Relaxed surfaces of CsK2 (Fd-3m)

Miller indices refer to the conventional cell with roughly a = 12.8 Å. A slab's termination, or an adsorbate's site, needn't be the most stable one. Unless it was free, the lattice is the bulk crystal's, which may come from another functional.

A (111) slab (2 Cs and 4 K atoms), relaxed in RPBE with the first 2 atoms held:
6
Lattice="9.3914 0 0 -4.6957 8.1332 0 0 0 21.1725" pbc="T T F"
K 2.348 4.067 9.149
Cs -2.348 6.778 10.107
Cs 7.044 1.356 8.46
K -0.019 2.7 12.901
K 4.714 2.7 12.901
K 2.348 6.799 12.901

A (111) slab with CO added as an adsorbate (1 C, 2 Cs, 4 K and 1 O atoms), relaxed in RPBE with the first 3 atoms held:
8
Lattice="9.3914 0 0 -4.6957 8.1332 0 0 0 21.1725" pbc="T T F"
Cs 7.044 1.356 7.21
K 2.348 4.067 7.899
Cs -2.348 6.778 8.857
K 4.611 2.512 11.805
K -0.122 2.894 11.781
K 2.553 6.769 11.818
C -1.036 4.613 14.309
O -1.382 5.244 15.205

A (111) slab with CO added as an adsorbate (1 C, 2 Cs, 4 K and 1 O atoms), relaxed in RPBE with the first 3 atoms held:
8
Lattice="9.3914 0 0 -4.6957 8.1332 0 0 0 21.1725" pbc="T T F"
K -0.019 2.7 7.022
K 4.714 2.7 7.022
K 2.348 6.799 7.022
Cs -2.305 6.672 9.457
C 3.864 1.79 10.598
K 2.443 4.412 10.737
O 4.254 0.874 11.236
Cs 7.489 1.424 11.484

A (111) slab (2 Cs and 4 K atoms), relaxed in RPBE with the first 3 atoms held:
6
Lattice="9.3914 0 0 -4.6957 8.1332 0 0 0 21.1725" pbc="T T F"
Cs 7.044 1.356 7.21
K 2.348 4.067 7.899
Cs -2.348 6.778 8.857
K -0.018 2.727 11.809
K 4.69 2.688 11.809
K 2.37 6.785 11.808
